Relaxed structures from a DFT study of interstitial O in In2O3 (Ia-3)

They can include metastable forms and reference structures, such as a clean host or a free molecule. Learned potentials proposed many of the starting structures, and made any amorphous part.

A periodic cell (In64O97, charge +2), relaxed in HSE06:
161
Lattice="-10.1395 0 10.1395 -10.1395 0 -10.1395 0 -10.1395 -10.1395" pbc="T T T"
In -10.477 -10.122 -17.74
O -8.943 -9.016 -16.759
O -11.701 -8.931 -16.304
In -10.147 -7.6 -15.526
In -7.608 -9.795 -15.209
O -13.657 -8.958 -14.115
O -9.046 -8.563 -14.001
O -11.265 -6.615 -13.876
O -6.274 -9.011 -13.661
In -10.385 -5.005 -12.771
In -4.736 -10.113 -12.684
In -12.71 -7.687 -12.707
In -7.613 -7.598 -12.692
O -11.323 -8.967 -11.66
O -9.074 -6.214 -11.668
O -14.118 -8.627 -11.354
O -11.194 -3.546 -11.395
O -8.533 -8.974 -11.277
O -3.965 -8.559 -11.35
O -6.23 -6.633 -11.342
O -11.908 -6.369 -10.778
In -10.015 -7.741 -10.388
In -12.696 -4.355 -10.176
In -12.666 -9.826 -10.116
In -2.535 -9.784 -10.143
In -7.607 -5.408 -10.133
In -15.362 -7.729 -9.887
In -5.075 -7.604 -9.8
In -10.106 -2.517 -9.782
O -12.663 -6.935 -9.724
O -13.816 -6.15 -9.588
O -16.814 -8.98 -8.999
O -6.639 -8.945 -9.028
O -3.502 -6.277 -9.008
O -8.59 -3.883 -9.02
O -11.709 -1.209 -9.038
O -11.164 -8.704 -8.871
O -1.114 -8.57 -8.934
O -8.998 -6.645 -8.926
O -14.151 -3.487 -8.912
O -3.871 -9.026 -8.577
O -14.014 -8.938 -8.577
O -16.343 -6.205 -8.594
O -6.26 -6.184 -8.578
O -11.356 -3.924 -8.57
O -8.945 -1.114 -8.561
In -5.407 -10.134 -7.608
In -17.75 -7.595 -7.586
In -7.578 -7.606 -7.585
In -2.54 -7.604 -7.587
In -9.799 -5.075 -7.607
In -4.729 -5.073 -7.599
In -14.922 -5.033 -7.565
In -12.671 -2.498 -7.563
In -7.605 -2.537 -7.595
In -12.599 -7.774 -7.469
O -11.339 -6.223 -6.676
O -8.913 -9.036 -6.619
O -1.191 -6.184 -6.563
O -6.272 -3.954 -6.638
O -16.419 -3.94 -6.626
O -14.012 -1.107 -6.623
O -14.067 -6.637 -6.397
O -16.315 -8.56 -6.274
O -6.165 -8.575 -6.265
O -9.04 -3.508 -6.272
O -11.244 -1.547 -6.256
O -3.951 -6.624 -6.237
O -18.715 -6.26 -6.171
O -8.574 -6.261 -6.184
O -13.653 -3.878 -6.193
O -3.514 -3.866 -6.169
O -6.635 -1.188 -6.184
O -11.631 -8.998 -6.095
In -10.093 -7.601 -5.393
In -15.211 -2.513 -5.4
In -5.082 -2.531 -5.423
In -7.585 -9.8 -5.065
In -12.655 -5.404 -5.095
In -17.728 -4.719 -5.083
In -7.606 -4.72 -5.071
In -12.664 -0.344 -5.064
In -2.555 -5.401 -5.046
In -15.211 -7.596 -4.753
In -5.082 -7.602 -4.722
In -10.137 -2.532 -4.722
O -13.652 -8.93 -3.982
O -16.783 -6.26 -3.961
O -6.631 -6.26 -3.963
O -11.707 -3.865 -3.97
O -1.536 -3.862 -3.979
O -8.58 -1.189 -3.958
O -9.019 -8.578 -3.863
O -11.255 -6.625 -3.899
O -16.306 -3.501 -3.877
O -6.184 -3.501 -3.876
O -14.084 -1.572 -3.87
O -3.971 -1.544 -3.893
O -14.024 -6.181 -3.575
O -6.264 -9.027 -3.501
O -3.861 -6.194 -3.452
O -8.946 -3.955 -3.507
O -19.028 -3.926 -3.536
O -11.341 -1.101 -3.484
In -12.674 -7.603 -2.557
In -7.629 -7.601 -2.551
In -2.535 -2.493 -2.602
In -9.794 -10.133 -2.527
In -15.551 -5.072 -2.545
In -10.49 -5.069 -2.54
In -5.425 -5.067 -2.537
In -17.714 -2.517 -2.54
In -12.675 -2.547 -2.526
In -7.613 -2.536 -2.546
In -14.88 -0.036 -2.549
In -9.798 -0.009 -2.535
O -11.339 -9.024 -1.57
O -8.964 -6.185 -1.563
O -14.021 -3.974 -1.566
O -3.88 -3.869 -1.623
O -16.404 -1.121 -1.553
O -6.27 -1.103 -1.586
O -6.237 -6.642 -1.221
O -11.26 -3.519 -1.198
O -19.17 -1.579 -1.201
O -9.026 -1.569 -1.195
O -8.572 -8.95 -1.105
O -11.72 -6.275 -1.131
O -16.788 -3.881 -1.12
O -6.627 -3.878 -1.12
O -13.642 -1.208 -1.104
O -3.49 -1.192 -1.123
In -5.108 -2.492 -0.373
In -10.144 -7.604 -0.341
In -15.208 -2.552 -0.333
In -7.619 -5.408 -0.008
In -12.678 -4.747 0
In -17.761 -0.367 -0.001
In -7.591 -0.361 0.002
In -10.142 -2.56 0.335
O -8.568 -3.885 1.117
O -11.706 -1.237 1.116
O -9.007 -6.639 1.204
O -14.098 -3.523 1.198
O -16.324 -1.569 1.198
O -6.177 -1.562 1.192
O -11.335 -3.989 1.567
O -8.927 -1.143 1.554
In -9.801 -5.075 2.547
In -12.678 -2.558 2.527
In -7.602 -2.534 2.527
In -15.554 -0.003 2.543
In -10.421 -0.08 2.579
O -14.005 -1.097 3.481
O -9.018 -3.5 3.866
O -11.263 -1.592 3.873
O -6.628 -1.196 3.949
In -12.685 -0.363 5.076
In -10.108 -2.505 5.387
O -8.564 -1.186 6.191
O -11.322 -1.111 6.624

A periodic cell (In64O97, charge +1, net moment 1 μB), relaxed in HSE06:
161
Lattice="-10.1395 0 10.1395 -10.1395 0 -10.1395 0 -10.1395 -10.1395" pbc="T T T"
In -10.48 -10.136 -17.747
O -8.937 -9.02 -16.783
O -11.702 -8.939 -16.328
In -10.138 -7.599 -15.563
In -7.613 -9.804 -15.223
O -13.64 -8.947 -14.086
O -9.028 -8.57 -14.024
O -11.26 -6.646 -14.02
O -6.255 -9.042 -13.663
In -12.685 -7.605 -12.679
In -7.554 -7.6 -12.723
In -10.502 -5.032 -12.711
O -8.873 -6.099 -11.814
O -11.32 -9.017 -11.608
O -8.519 -8.929 -11.327
O -14.097 -8.592 -11.334
O -3.958 -8.577 -11.34
O -6.171 -6.628 -11.341
O -11.692 -6.237 -11.308
O -11.258 -3.497 -11.33
In -10.012 -7.486 -10.727
In -12.754 -9.87 -10.186
In -2.536 -9.798 -10.136
In -7.572 -5.389 -10.139
In -12.672 -4.738 -10.131
In -15.205 -7.593 -9.801
In -5.068 -7.605 -9.8
In -10.138 -2.532 -9.798
O -16.743 -8.944 -9.027
O -6.654 -8.948 -9.027
O -11.387 -8.055 -9.023
O -9.019 -6.618 -9.025
O -13.642 -6.282 -8.991
O -3.504 -6.259 -9.024
O -8.578 -3.874 -9.027
O -11.702 -1.197 -9.023
O -10.356 -8.85 -8.893
O -1.119 -8.575 -8.944
O -14.088 -3.502 -8.947
O -13.962 -9.045 -8.575
O -3.883 -9.02 -8.58
O -16.401 -6.18 -8.577
O -6.265 -6.194 -8.575
O -11.338 -3.965 -8.573
O -8.943 -1.112 -8.573
In -5.411 -10.138 -7.602
In -17.735 -7.599 -7.604
In -7.616 -7.617 -7.622
In -2.534 -7.603 -7.61
In -9.817 -5.091 -7.623
In -4.735 -5.081 -7.601
In -14.873 -5.041 -7.62
In -12.667 -2.53 -7.603
In -7.619 -2.544 -7.605
In -12.838 -7.616 -7.423
O -8.923 -9.06 -6.571
O -11.369 -6.222 -6.619
O -1.195 -6.172 -6.643
O -16.396 -3.955 -6.632
O -6.279 -3.966 -6.64
O -14.006 -1.11 -6.637
O -16.307 -8.581 -6.274
O -6.182 -8.567 -6.272
O -3.951 -6.641 -6.266
O -9.041 -3.527 -6.267
O -11.247 -1.561 -6.259
O -11.698 -9.008 -6.228
O -14.169 -6.582 -6.211
O -18.709 -6.257 -6.184
O -8.597 -6.283 -6.222
O -13.635 -3.869 -6.184
O -3.526 -3.881 -6.186
O -6.648 -1.206 -6.189
In -10.141 -7.613 -5.4
In -15.201 -2.529 -5.414
In -5.089 -2.547 -5.41
In -2.543 -5.418 -5.077
In -17.741 -4.719 -5.075
In -7.62 -4.737 -5.079
In -12.667 -0.337 -5.075
In -7.574 -9.797 -5.044
In -12.676 -5.388 -5.041
In -15.221 -7.614 -4.701
In -5.074 -7.597 -4.733
In -10.133 -2.531 -4.728
O -13.635 -8.939 -3.963
O -16.756 -6.255 -3.972
O -6.651 -6.266 -3.965
O -1.588 -3.878 -3.952
O -8.575 -1.197 -3.951
O -9.03 -8.569 -3.856
O -11.254 -6.633 -3.872
O -11.694 -3.867 -3.947
O -16.323 -3.499 -3.878
O -6.196 -3.511 -3.877
O -14.087 -1.566 -3.88
O -3.972 -1.575 -3.864
O -6.261 -9.013 -3.502
O -14.005 -6.187 -3.49
O -3.884 -6.189 -3.505
O -8.947 -3.953 -3.501
O -19.079 -3.943 -3.511
O -11.337 -1.098 -3.489
In -14.881 -0.012 -2.561
In -9.799 -10.135 -2.525
In -12.669 -7.602 -2.524
In -7.61 -7.599 -2.529
In -15.543 -5.062 -2.541
In -10.475 -5.067 -2.524
In -5.42 -5.068 -2.54
In -17.74 -2.524 -2.538
In -12.673 -2.547 -2.547
In -7.605 -2.537 -2.532
In -2.545 -2.536 -2.519
In -9.79 0 -2.538
In -4.728 -0.004 -2.525
O -11.336 -9.021 -1.559
O -8.943 -6.184 -1.559
O -14.01 -3.958 -1.568
O -3.876 -3.967 -1.557
O -16.405 -1.109 -1.57
O -6.269 -1.116 -1.566
O -6.178 -6.636 -1.2
O -11.254 -3.488 -1.188
O -19.16 -1.565 -1.196
O -9.024 -1.543 -1.176
O -8.57 -8.942 -1.103
O -11.698 -6.256 -1.11
O -16.77 -3.866 -1.125
O -6.639 -3.874 -1.115
O -13.666 -1.233 -1.134
O -3.508 -1.195 -1.109
In -10.138 -7.605 -0.334
In -15.229 -2.55 -0.349
In -5.071 -2.539 -0.345
In -7.607 -5.416 -0.001
In -12.675 -4.725 -0.001
In -17.743 -0.34 0.002
In -7.603 -0.34 -0.003
In -10.138 -2.528 0.348
O -8.578 -3.887 1.112
O -9.023 -6.639 1.202
O -14.108 -3.505 1.187
O -16.327 -1.57 1.191
O -6.177 -1.562 1.191
O -11.694 -1.094 1.173
O -11.341 -3.912 1.567
O -8.922 -1.171 1.596
In -9.798 -5.058 2.535
In -7.57 -2.562 2.527
In -12.722 -2.541 2.523
In -15.564 -0.015 2.531
In -10.374 -0.243 2.789
O -14.028 -1.116 3.509
O -9.022 -3.489 3.876
O -11.32 -1.679 3.95
O -6.624 -1.197 3.959
In -12.707 -0.368 5.101
In -10.131 -2.562 5.459
O -8.578 -1.187 6.186
O -11.339 -1.117 6.648

A periodic cell (In64O97), relaxed in HSE06:
161
Lattice="-10.1395 0 10.1395 -10.1395 0 -10.1395 0 -10.1395 -10.1395" pbc="T T T"
In -10.486 -10.136 -17.748
O -8.947 -9.022 -16.787
O -11.707 -8.943 -16.33
In -10.139 -7.601 -15.565
In -7.611 -9.797 -15.221
O -13.641 -8.945 -14.095
O -9.014 -8.565 -14.04
O -11.255 -6.635 -14.032
O -6.247 -9.034 -13.664
In -14.861 -10.136 -12.679
In -9.782 -10.134 -12.686
In -12.668 -7.604 -12.68
In -7.564 -7.597 -12.711
In -10.49 -5.05 -12.695
O -8.895 -6.139 -11.774
O -11.31 -9.014 -11.715
O -8.498 -8.944 -11.34
O -14.092 -8.575 -11.334
O -3.962 -8.575 -11.338
O -6.168 -6.62 -11.339
O -11.688 -6.233 -11.305
O -11.255 -3.491 -11.332
In -10.039 -7.543 -10.627
In -12.695 -9.809 -10.155
In -2.542 -9.796 -10.138
In -7.58 -5.385 -10.138
In -12.669 -4.741 -10.138
In -15.213 -7.605 -9.793
In -5.079 -7.606 -9.795
In -10.14 -2.53 -9.797
O -11.563 -8.212 -9.139
O -6.66 -8.95 -9.025
O -16.782 -8.942 -9.027
O -10.298 -8.915 -8.981
O -9.008 -6.566 -8.998
O -13.666 -6.258 -9.011
O -3.506 -6.264 -9.027
O -8.571 -3.849 -9.03
O -11.707 -1.193 -9.025
O -1.125 -8.574 -8.946
O -14.089 -3.497 -8.948
O -14.038 -9.03 -8.555
O -3.887 -9.022 -8.579
O -16.412 -6.181 -8.573
O -6.267 -6.199 -8.57
O -11.338 -3.959 -8.575
O -8.948 -1.107 -8.572
In -5.417 -10.138 -7.599
In -17.747 -7.602 -7.607
In -7.65 -7.629 -7.628
In -2.539 -7.604 -7.609
In -14.871 -5.052 -7.619
In -9.81 -5.081 -7.619
In -4.738 -5.082 -7.603
In -12.672 -2.531 -7.606
In -7.615 -2.537 -7.605
In -12.773 -7.602 -7.499
O -11.351 -6.2 -6.616
O -1.196 -6.18 -6.647
O -16.393 -3.962 -6.629
O -6.275 -3.961 -6.637
O -14.006 -1.11 -6.635
O -8.907 -9.068 -6.547
O -16.325 -8.573 -6.267
O -6.179 -8.567 -6.273
O -3.95 -6.637 -6.266
O -9.034 -3.52 -6.266
O -11.248 -1.565 -6.265
O -11.694 -8.986 -6.226
O -14.135 -6.602 -6.233
O -18.711 -6.259 -6.185
O -8.591 -6.282 -6.204
O -13.637 -3.871 -6.184
O -3.519 -3.881 -6.186
O -6.646 -1.201 -6.186
In -10.138 -7.62 -5.405
In -15.197 -2.531 -5.409
In -5.081 -2.543 -5.41
In -12.671 -5.398 -5.053
In -2.538 -5.415 -5.076
In -17.741 -4.724 -5.071
In -7.615 -4.738 -5.077
In -12.668 -0.341 -5.071
In -7.571 -9.801 -5.041
In -15.212 -7.611 -4.717
In -5.071 -7.601 -4.733
In -10.135 -2.535 -4.728
O -13.631 -8.942 -3.963
O -16.755 -6.255 -3.968
O -6.644 -6.266 -3.959
O -1.575 -3.875 -3.953
O -8.57 -1.198 -3.956
O -11.254 -6.639 -3.871
O -11.7 -3.872 -3.947
O -16.32 -3.501 -3.875
O -6.192 -3.51 -3.876
O -14.087 -1.564 -3.871
O -3.962 -1.572 -3.868
O -9.031 -8.568 -3.846
O -6.257 -9.016 -3.496
O -14.006 -6.185 -3.495
O -3.88 -6.187 -3.507
O -8.946 -3.957 -3.503
O -19.077 -3.947 -3.503
O -11.328 -1.113 -3.506
In -9.798 -10.135 -2.527
In -12.673 -7.604 -2.528
In -7.609 -7.602 -2.528
In -15.54 -5.061 -2.537
In -10.48 -5.07 -2.529
In -5.416 -5.071 -2.537
In -17.736 -2.526 -2.533
In -12.665 -2.532 -2.535
In -7.606 -2.538 -2.531
In -2.538 -2.535 -2.526
In -4.728 -0.005 -2.531
O -11.339 -9.024 -1.56
O -8.947 -6.184 -1.561
O -3.876 -3.96 -1.563
O -14.007 -3.948 -1.567
O -16.398 -1.106 -1.566
O -6.267 -1.12 -1.567
O -6.184 -6.639 -1.196
O -11.252 -3.498 -1.188
O -19.159 -1.563 -1.195
O -9.029 -1.558 -1.183
O -8.576 -8.943 -1.105
O -11.704 -6.261 -1.112
O -16.764 -3.862 -1.12
O -6.637 -3.878 -1.115
O -13.642 -1.2 -1.118
O -3.506 -1.193 -1.114
In -10.142 -7.606 -0.339
In -15.211 -2.53 -0.344
In -5.07 -2.536 -0.346
In -7.608 -5.42 -0.001
In -12.676 -4.726 0.001
In -17.747 -0.341 0.003
In -7.62 -0.343 0.001
In -10.146 -2.528 0.353
O -8.577 -3.897 1.113
O -9.033 -6.643 1.198
O -14.111 -3.512 1.191
O -16.328 -1.566 1.194
O -6.171 -1.562 1.192
O -11.725 -1.162 1.157
O -11.342 -3.939 1.568
O -8.907 -1.197 1.594
In -9.797 -5.064 2.534
In -7.569 -2.568 2.53
In -12.709 -2.539 2.525
In -15.569 -0.007 2.536
In -10.388 -0.173 2.698
O -14.027 -1.12 3.515
O -9.017 -3.501 3.881
O -11.289 -1.641 3.924
O -6.619 -1.204 3.964
In -12.69 -0.358 5.081
In -10.128 -2.552 5.444
O -8.57 -1.193 6.192
O -11.334 -1.114 6.642

A periodic cell (In64O97, charge +2), relaxed in DD-r2SCAN (23.2% exact exchange):
161
Lattice="-10.079 0 10.079 -10.079 0 -10.079 0 -10.079 -10.079" pbc="T T T"
In -10.416 -10.063 -17.632
O -8.89 -8.965 -16.657
O -11.633 -8.877 -16.202
In -10.088 -7.554 -15.43
In -7.564 -9.737 -15.116
O -13.577 -8.904 -14.03
O -8.995 -8.512 -13.914
O -11.195 -6.579 -13.792
O -6.238 -8.961 -13.578
In -10.326 -4.979 -12.688
In -4.709 -10.054 -12.607
In -12.634 -7.64 -12.629
In -7.568 -7.554 -12.615
O -11.256 -8.915 -11.588
O -9.017 -6.178 -11.595
O -14.034 -8.573 -11.286
O -3.944 -8.509 -11.282
O -6.19 -6.595 -11.273
O -11.126 -3.524 -11.325
O -8.48 -8.92 -11.206
O -11.838 -6.328 -10.733
In -9.956 -7.696 -10.324
In -12.591 -9.768 -10.054
In -2.521 -9.727 -10.081
In -7.564 -5.376 -10.07
In -12.621 -4.332 -10.112
In -15.27 -7.684 -9.827
In -5.046 -7.559 -9.741
O -12.576 -6.895 -9.669
In -10.047 -2.502 -9.724
O -13.731 -6.116 -9.518
O -6.602 -8.89 -8.975
O -3.483 -6.242 -8.956
O -8.54 -3.857 -8.968
O -11.641 -1.207 -8.985
O -16.718 -8.927 -8.945
O -1.106 -8.52 -8.877
O -8.951 -6.605 -8.868
O -14.071 -3.467 -8.856
O -11.095 -8.652 -8.814
O -3.847 -8.976 -8.524
O -13.931 -8.886 -8.526
O -16.248 -6.168 -8.543
O -6.226 -6.144 -8.524
O -11.292 -3.908 -8.517
O -8.892 -1.106 -8.509
In -5.376 -10.074 -7.56
In -9.742 -5.045 -7.559
In -4.703 -5.044 -7.551
In -17.646 -7.551 -7.539
In -7.533 -7.56 -7.538
In -2.525 -7.559 -7.54
In -14.833 -5.005 -7.52
In -12.597 -2.485 -7.517
In -7.561 -2.522 -7.549
In -12.525 -7.725 -7.428
O -8.858 -8.985 -6.58
O -11.276 -6.184 -6.636
O -16.323 -3.922 -6.586
O -6.238 -3.933 -6.597
O -13.928 -1.099 -6.582
O -1.188 -6.145 -6.524
O -13.987 -6.6 -6.358
O -16.217 -8.51 -6.237
O -6.126 -8.525 -6.226
O -3.932 -6.585 -6.201
O -13.572 -3.855 -6.153
O -8.99 -3.487 -6.234
O -11.176 -1.539 -6.22
O -11.562 -8.943 -6.056
O -18.604 -6.226 -6.129
O -8.523 -6.225 -6.142
O -3.494 -3.841 -6.127
O -6.597 -1.183 -6.142
In -10.035 -7.558 -5.36
In -15.121 -2.501 -5.367
In -5.053 -2.516 -5.388
In -12.579 -5.373 -5.063
In -17.624 -4.692 -5.05
In -7.54 -9.743 -5.032
In -2.541 -5.369 -5.014
In -7.562 -4.693 -5.039
In -12.59 -0.343 -5.032
In -15.12 -7.551 -4.724
In -5.052 -7.557 -4.692
In -10.077 -2.517 -4.692
O -13.57 -8.876 -3.961
O -1.528 -3.839 -3.954
O -11.186 -6.586 -3.873
O -16.683 -6.226 -3.938
O -6.593 -6.225 -3.941
O -11.638 -3.841 -3.947
O -3.95 -1.536 -3.865
O -8.529 -1.184 -3.935
O -8.969 -8.528 -3.837
O -16.207 -3.481 -3.85
O -6.145 -3.48 -3.849
O -14.003 -1.564 -3.843
O -6.229 -8.975 -3.476
O -13.938 -6.142 -3.55
O -18.914 -3.908 -3.509
O -8.892 -3.934 -3.484
O -11.277 -1.092 -3.46
O -3.837 -6.155 -3.43
In -2.52 -2.48 -2.584
In -9.737 -10.073 -2.511
In -12.599 -7.558 -2.54
In -7.585 -7.556 -2.534
In -15.458 -5.043 -2.527
In -10.427 -5.039 -2.523
In -5.393 -5.037 -2.52
In -17.609 -2.503 -2.524
In -12.6 -2.532 -2.509
In -7.568 -2.521 -2.528
In -14.792 -0.036 -2.532
In -9.74 -0.009 -2.518
O -11.274 -8.973 -1.56
O -8.909 -6.145 -1.552
O -13.935 -3.953 -1.555
O -3.856 -3.852 -1.612
O -6.235 -1.094 -1.575
O -16.308 -1.111 -1.541
O -6.195 -6.602 -1.215
O -11.191 -3.497 -1.191
O -19.059 -1.57 -1.195
O -8.976 -1.561 -1.187
O -8.521 -8.894 -1.094
O -11.651 -6.24 -1.12
O -16.689 -3.857 -1.109
O -6.589 -3.853 -1.107
O -13.561 -1.202 -1.093
O -3.469 -1.189 -1.112
In -5.078 -2.478 -0.367
In -10.084 -7.559 -0.337
In -15.119 -2.537 -0.329
In -7.573 -5.376 -0.006
In -12.603 -4.719 0.002
In -17.657 -0.365 0.001
In -7.547 -0.359 0.004
In -10.082 -2.546 0.335
O -8.517 -3.861 1.11
O -11.638 -1.231 1.11
O -8.957 -6.6 1.2
O -14.017 -3.502 1.195
O -16.225 -1.56 1.195
O -6.138 -1.554 1.19
O -8.873 -1.134 1.547
O -11.27 -3.967 1.56
In -9.744 -5.045 2.533
In -12.604 -2.544 2.515
In -7.557 -2.521 2.515
In -15.462 -0.003 2.529
In -10.359 -0.081 2.568
O -13.92 -1.087 3.461
O -8.968 -3.481 3.844
O -11.196 -1.587 3.852
O -6.591 -1.192 3.93
In -12.609 -0.361 5.048
In -10.049 -2.493 5.359
O -8.513 -1.182 6.153
O -11.256 -1.103 6.587

A periodic cell (In64O97, charge +1, net moment 1 μB), relaxed in DD-r2SCAN (23.2% exact exchange):
161
Lattice="-10.079 0 10.079 -10.079 0 -10.079 0 -10.079 -10.079" pbc="T T T"
In -10.417 -10.075 -17.64
O -8.881 -8.968 -16.683
O -11.632 -8.883 -16.227
In -10.077 -7.553 -15.469
In -7.567 -9.746 -15.131
O -13.557 -8.892 -14.004
O -8.976 -8.517 -13.937
O -11.188 -6.607 -13.932
O -6.219 -8.991 -13.581
In -12.608 -7.56 -12.602
In -7.509 -7.554 -12.645
In -10.437 -5.003 -12.632
O -8.818 -6.061 -11.739
O -11.253 -8.967 -11.542
O -8.467 -8.874 -11.254
O -14.013 -8.54 -11.266
O -3.937 -8.526 -11.274
O -6.131 -6.589 -11.274
O -11.187 -3.477 -11.264
O -11.622 -6.202 -11.235
In -9.955 -7.444 -10.658
In -12.673 -9.807 -10.12
In -2.52 -9.74 -10.075
In -7.528 -5.358 -10.078
In -12.596 -4.712 -10.069
In -5.038 -7.56 -9.741
In -15.114 -7.548 -9.742
In -10.078 -2.518 -9.739
O -16.645 -8.888 -8.975
O -6.613 -8.892 -8.975
O -11.326 -8.023 -8.974
O -8.972 -6.583 -8.965
O -3.484 -6.224 -8.973
O -8.527 -3.851 -8.975
O -11.633 -1.191 -8.971
O -1.109 -8.523 -8.888
O -13.557 -6.249 -8.939
O -14.007 -3.482 -8.891
O -10.289 -8.808 -8.846
O -13.881 -8.994 -8.522
O -3.857 -8.969 -8.528
O -6.232 -6.155 -8.522
O -16.304 -6.14 -8.525
O -11.273 -3.944 -8.52
O -8.888 -1.104 -8.521
In -5.378 -10.078 -7.556
In -17.629 -7.553 -7.558
In -7.571 -7.572 -7.575
In -2.519 -7.558 -7.563
In -9.759 -5.062 -7.576
In -4.709 -5.051 -7.554
In -14.783 -5.012 -7.573
In -12.591 -2.514 -7.557
In -7.574 -2.53 -7.558
In -12.76 -7.573 -7.38
O -11.303 -6.185 -6.582
O -1.19 -6.132 -6.603
O -16.299 -3.935 -6.591
O -6.245 -3.945 -6.599
O -13.92 -1.1 -6.597
O -8.866 -9.008 -6.534
O -11.625 -8.956 -6.193
O -16.207 -8.529 -6.237
O -6.142 -8.516 -6.235
O -3.93 -6.602 -6.23
O -14.086 -6.541 -6.175
O -8.545 -6.248 -6.18
O -8.992 -3.506 -6.232
O -11.177 -1.551 -6.223
O -18.597 -6.22 -6.144
O -3.506 -3.856 -6.145
O -13.552 -3.843 -6.144
O -6.609 -1.2 -6.148
In -10.08 -7.569 -5.368
In -15.11 -2.514 -5.38
In -5.059 -2.531 -5.376
In -7.527 -9.74 -5.013
In -12.6 -5.356 -5.011
In -2.528 -5.385 -5.046
In -17.634 -4.691 -5.044
In -7.576 -4.71 -5.048
In -12.591 -0.334 -5.043
In -15.13 -7.568 -4.673
In -5.042 -7.553 -4.704
In -10.073 -2.516 -4.7
O -13.551 -8.883 -3.944
O -16.657 -6.219 -3.949
O -6.611 -6.232 -3.943
O -1.579 -3.854 -3.929
O -11.625 -3.842 -3.926
O -16.222 -3.477 -3.851
O -6.157 -3.49 -3.851
O -14.006 -1.557 -3.853
O -8.523 -1.191 -3.93
O -8.978 -8.518 -3.832
O -11.184 -6.595 -3.848
O -3.951 -1.566 -3.838
O -6.224 -8.962 -3.478
O -13.919 -6.147 -3.467
O -3.858 -6.15 -3.483
O -18.962 -3.923 -3.488
O -8.891 -3.933 -3.479
O -11.271 -1.089 -3.468
In -9.741 -10.075 -2.509
In -12.593 -7.557 -2.508
In -7.564 -7.554 -2.514
In -15.45 -5.031 -2.525
In -10.413 -5.037 -2.509
In -5.387 -5.038 -2.524
In -17.634 -2.51 -2.522
In -12.597 -2.531 -2.531
In -7.561 -2.522 -2.516
In -2.53 -2.522 -2.503
In -14.79 -0.011 -2.542
In -9.732 0 -2.523
In -4.7 -0.005 -2.509
O -8.887 -6.144 -1.55
O -13.924 -3.937 -1.558
O -16.308 -1.099 -1.559
O -6.233 -1.107 -1.557
O -11.27 -8.97 -1.549
O -3.851 -3.947 -1.547
O -6.138 -6.597 -1.194
O -11.184 -3.467 -1.182
O -19.048 -1.557 -1.19
O -8.974 -1.535 -1.171
O -8.519 -8.887 -1.094
O -11.628 -6.221 -1.1
O -16.671 -3.842 -1.115
O -6.6 -3.85 -1.104
O -13.581 -1.226 -1.12
O -3.487 -1.19 -1.099
In -10.077 -7.559 -0.332
In -15.137 -2.534 -0.345
In -5.04 -2.524 -0.342
In -7.561 -5.384 -0.001
In -12.6 -4.697 0
In -17.638 -0.338 0.003
In -7.557 -0.337 -0.002
In -10.078 -2.512 0.346
O -8.526 -3.861 1.103
O -8.972 -6.599 1.198
O -14.026 -3.485 1.184
O -16.228 -1.562 1.188
O -6.135 -1.553 1.186
O -11.62 -1.089 1.169
O -11.276 -3.892 1.558
O -8.864 -1.16 1.585
In -9.74 -5.027 2.52
In -12.646 -2.526 2.51
In -7.522 -2.548 2.512
In -15.471 -0.015 2.517
In -10.308 -0.247 2.777
O -13.944 -1.107 3.488
O -8.97 -3.465 3.851
O -11.254 -1.675 3.928
O -6.585 -1.192 3.938
In -12.631 -0.367 5.07
In -10.07 -2.548 5.428
O -8.527 -1.183 6.146
O -11.273 -1.108 6.61
